Relaxed surfaces of Co4SiSb2 (P63/mmc)

Miller indices refer to the conventional cell with roughly a = 3.9 Å, c = 15.4 Å. A slab's termination, or an adsorbate's site, needn't be the most stable one. Unless it was free, the lattice is the bulk crystal's, which may come from another functional.

A (0001) slab (16 Co, 8 Sb and 4 Si atoms), relaxed in r2SCAN:
28
Lattice="3.9027 0 0 0 6.8366 0 0 0 29.4322" pbc="T T F"
Co 1.951 3.375 7.522
Sb 0 4.749 8.317
Sb 1.951 0.994 8.379
Co 0 0.002 9.732
Co 1.951 3.404 9.783
Si 0 2.281 10.791
Co 1.951 1.142 10.924
Co 0 4.557 10.882
Si 1.951 5.723 10.868
Co 1.951 3.407 12.186
Co 0 6.815 12.164
Sb 0 4.562 13.438
Sb 1.951 1.139 13.451
Co 1.951 3.421 14.715
Co 0 6.834 14.714
Sb 0 2.278 15.978
Sb 1.951 5.694 15.991
Co 0 0.011 17.243
Co 1.951 3.439 17.264
Co 0 2.276 18.505
Co 1.951 5.698 18.547
Si 1.951 1.137 18.637
Si 0 4.532 18.56
Co 0 0.014 19.646
Co 1.951 3.416 19.696
Sb 0 2.424 21.049
Sb 1.951 5.506 21.112
Co 0 0.043 21.909

A (0001) slab (16 Co, 8 Sb and 4 Si atoms), relaxed in r2SCAN with the first 8 atoms held:
28
Lattice="3.9027 0 0 0 6.8366 0 0 0 28.1765" pbc="T T F"
Co 1.951 3.401 12.144
Co 0 6.819 12.144
Sb 1.951 1.144 13.46
Sb 0 4.563 13.46
Co 0 0 14.716
Co 1.951 3.418 14.716
Sb 0 2.274 15.972
Sb 1.951 5.692 15.972
Co 1.951 3.394 7.389
Co 0 6.813 7.389
Sb 1.951 1.136 8.325
Sb 0 4.554 8.325
Co 1.951 3.397 9.754
Co 0 6.816 9.754
Co 1.951 1.138 10.894
Si 0 2.292 10.902
Co 0 4.556 10.894
Si 1.951 5.71 10.902
Co 0 0.005 17.269
Co 1.951 3.423 17.269
Co 0 2.268 18.494
Co 1.951 5.686 18.494
Si 1.951 1.117 18.7
Si 0 4.536 18.7
Co 1.951 3.413 19.693
Co 0 6.831 19.693
Sb 0 2.253 21.034
Sb 1.951 5.671 21.034

A (10-16) slab (48 Co, 24 Sb and 12 Si atoms), relaxed in r2SCAN:
84
Lattice="3.9027 0 0 0 25.4998 0 0 0 25.1323" pbc="T T F"
Sb 0 3.838 6.972
Sb 0 21.052 7.192
Co 1.951 25.039 7.22
Si 0 12.258 7.379
Co 1.951 2.147 7.505
Co 0 6.403 7.547
Sb 0 9.13 7.536
Co 1.951 10.868 7.549
Co 0 23.673 7.549
Co 0 14.801 7.602
Sb 0 17.474 7.644
Si 0 0.662 7.659
Co 1.951 19.255 7.659
Co 1.951 13.379 7.85
Sb 1.951 6.71 9.096
Si 1.951 15.253 9.098
Co 0 2.393 9.154
Sb 1.951 23.559 9.275
Co 1.951 0.741 9.462
Co 0 4.91 9.453
Co 1.951 9.277 9.455
Co 0 13.521 9.558
Co 1.951 17.738 9.556
Si 1.951 3.381 9.729
Co 0 21.931 9.674
Co 0 16.11 9.849
Sb 1.951 11.839 9.911
Sb 1.951 20.348 9.915
Co 1.951 5.182 11.114
Sb 0 9.437 11.149
Sb 0 0.912 11.196
Si 0 17.893 11.223
Co 0 3.524 11.45
Co 1.951 7.732 11.48
Co 1.951 16.288 11.532
Co 0 12.003 11.575
Co 1.951 24.749 11.587
Co 0 20.456 11.716
Si 0 6.119 11.799
Sb 0 14.594 11.889
Co 1.951 18.815 11.935
Sb 0 23.068 11.958
Sb 1.951 3.671 13.175
Co 0 7.924 13.197
Sb 1.951 12.144 13.243
Si 1.951 20.62 13.333
Co 1.951 6.282 13.416
Co 0 1.989 13.545
Co 0 10.45 13.599
Co 1.951 14.735 13.557
Co 0 19.006 13.652
Co 1.951 23.213 13.683
Sb 1.951 0.326 13.936
Si 1.951 8.845 13.909
Sb 1.951 17.302 13.983
Co 0 21.557 14.018
Sb 0 6.391 15.217
Sb 0 14.899 15.22
Co 1.951 10.628 15.283
Si 0 23.357 15.404
Co 1.951 4.807 15.458
Co 0 9 15.576
Co 1.951 13.217 15.573
Co 0 0.498 15.67
Co 0 17.461 15.677
Co 1.951 21.828 15.679
Sb 0 3.181 15.857
Si 0 11.485 16.034
Sb 0 20.028 16.037
Co 1.951 24.345 15.978
Co 0 13.359 17.281
Si 1.951 0.578 17.47
Co 0 7.484 17.473
Sb 1.951 9.265 17.487
Co 1.951 11.938 17.529
Co 1.951 3.065 17.584
Co 0 15.87 17.583
Sb 1.951 17.608 17.596
Co 1.951 20.335 17.585
Co 0 24.592 17.629
Si 1.951 14.48 17.752
Co 0 1.701 17.913
Sb 1.951 5.687 17.941
Sb 1.951 22.899 18.16

A (10-10) slab (32 Co, 16 Sb and 8 Si atoms), relaxed in r2SCAN:
56
Lattice="3.9027 0 0 0 15.1522 0 0 0 26.8239" pbc="T T F"
Sb 0 8.831 6.904
Sb 0 13.897 6.904
Si 0 3.788 7.342
Co 0 11.364 7.348
Co 1.951 2.629 8.214
Co 1.951 4.947 8.214
Co 1.951 7.654 8.213
Co 1.951 15.074 8.213
Co 1.951 10.162 8.255
Co 1.951 12.567 8.255
Sb 0 1.245 9.266
Sb 0 6.331 9.266
Si 0 11.364 9.513
Co 0 3.788 9.567
Sb 1.951 8.834 10.538
Sb 1.951 13.895 10.538
Si 1.951 3.788 10.606
Co 1.951 11.364 10.584
Co 0 0.008 11.657
Co 0 2.549 11.695
Co 0 5.027 11.695
Co 0 7.568 11.657
Co 0 10.139 11.733
Co 0 12.589 11.733
Sb 1.951 1.242 12.841
Sb 1.951 6.334 12.841
Si 1.951 11.364 12.842
Co 1.951 3.788 12.857
Si 0 3.788 13.982
Sb 0 8.818 13.983
Co 0 11.364 13.967
Sb 0 13.91 13.983
Co 1.951 2.563 15.091
Co 1.951 5.013 15.091
Co 1.951 10.125 15.129
Co 1.951 12.603 15.129
Co 1.951 7.584 15.167
Co 1.951 15.145 15.167
Co 0 3.788 16.24
Si 0 11.364 16.218
Sb 0 1.258 16.286
Sb 0 6.318 16.286
Si 1.951 3.788 17.311
Co 1.951 11.364 17.257
Sb 1.951 8.821 17.557
Sb 1.951 13.907 17.557
Co 0 0.078 18.611
Co 0 2.585 18.568
Co 0 4.991 18.568
Co 0 7.498 18.611
Co 0 10.205 18.609
Co 0 12.523 18.609
Co 1.951 3.788 19.476
Si 1.951 11.364 19.482
Sb 1.951 1.255 19.92
Sb 1.951 6.321 19.92

A (11-20) slab (48 Co, 24 Sb and 12 Si atoms), relaxed in r2SCAN:
84
Lattice="6.8366 0 0 0 15.1522 0 0 0 24.0367" pbc="T T F"
Sb 2.266 1.26 6.822
Sb 2.266 6.316 6.822
Sb 4.571 8.836 6.822
Sb 4.571 13.892 6.822
Co 0 0 7.092
Co 2.44 3.788 7.084
Co 0 7.576 7.092
Co 4.397 11.364 7.084
Si 4.765 3.788 7.247
Si 2.072 11.364 7.247
Co 0.085 2.612 7.314
Co 0.085 4.964 7.314
Co 6.752 10.189 7.314
Co 6.752 12.54 7.314
Co 3.418 0 8.928
Co 3.378 2.558 8.948
Co 3.378 5.018 8.948
Co 3.418 7.576 8.928
Co 3.459 10.134 8.948
Co 3.459 12.594 8.948
Sb 5.666 1.256 9.065
Si 1.164 3.788 9.084
Sb 5.666 6.32 9.065
Sb 1.171 8.832 9.065
Si 5.672 11.364 9.084
Sb 1.171 13.896 9.065
Co 5.707 3.788 9.272
Co 1.129 11.364 9.272
Co 0 0 11.032
Sb 2.317 1.254 10.99
Co 2.31 3.788 11.004
Sb 2.317 6.322 10.99
Co 0 7.576 11.032
Sb 4.52 8.83 10.99
Co 4.527 11.364 11.004
Sb 4.52 13.898 10.99
Co 0.052 2.551 11.08
Si 4.536 3.788 11.122
Co 0.052 5.025 11.08
Co 6.785 10.128 11.08
Si 2.301 11.364 11.122
Co 6.785 12.601 11.08
Si 1.118 3.788 12.915
Si 5.719 11.364 12.915
Co 3.418 0 13.005
Sb 5.735 1.254 13.046
Co 3.47 2.551 12.956
Co 5.728 3.788 13.032
Co 3.47 5.025 12.956
Sb 5.735 6.322 13.046
Co 3.418 7.576 13.005
Sb 1.102 8.83 13.046
Co 3.366 10.127 12.956
Co 1.109 11.364 13.032
Co 3.366 12.601 12.956
Sb 1.102 13.898 13.046
Co 2.289 3.788 14.764
Co 4.548 11.364 14.764
Sb 2.248 1.256 14.972
Si 4.582 3.788 14.953
Sb 2.248 6.32 14.972
Sb 4.589 8.832 14.972
Si 2.255 11.364 14.953
Sb 4.589 13.896 14.972
Co 0 0 15.109
Co 6.796 2.558 15.089
Co 6.796 5.018 15.089
Co 0 7.576 15.109
Co 0.041 10.134 15.089
Co 0.041 12.595 15.089
Co 3.503 2.612 16.724
Co 3.503 4.964 16.724
Co 3.333 10.189 16.724
Co 3.333 12.54 16.724
Si 1.346 3.788 16.789
Si 5.49 11.364 16.789
Co 3.418 0 16.943
Co 3.418 7.576 16.943
Co 5.858 3.788 16.953
Co 0.979 11.364 16.953
Sb 5.685 1.26 17.214
Sb 5.685 6.316 17.214
Sb 1.152 8.836 17.214
Sb 1.152 13.892 17.214
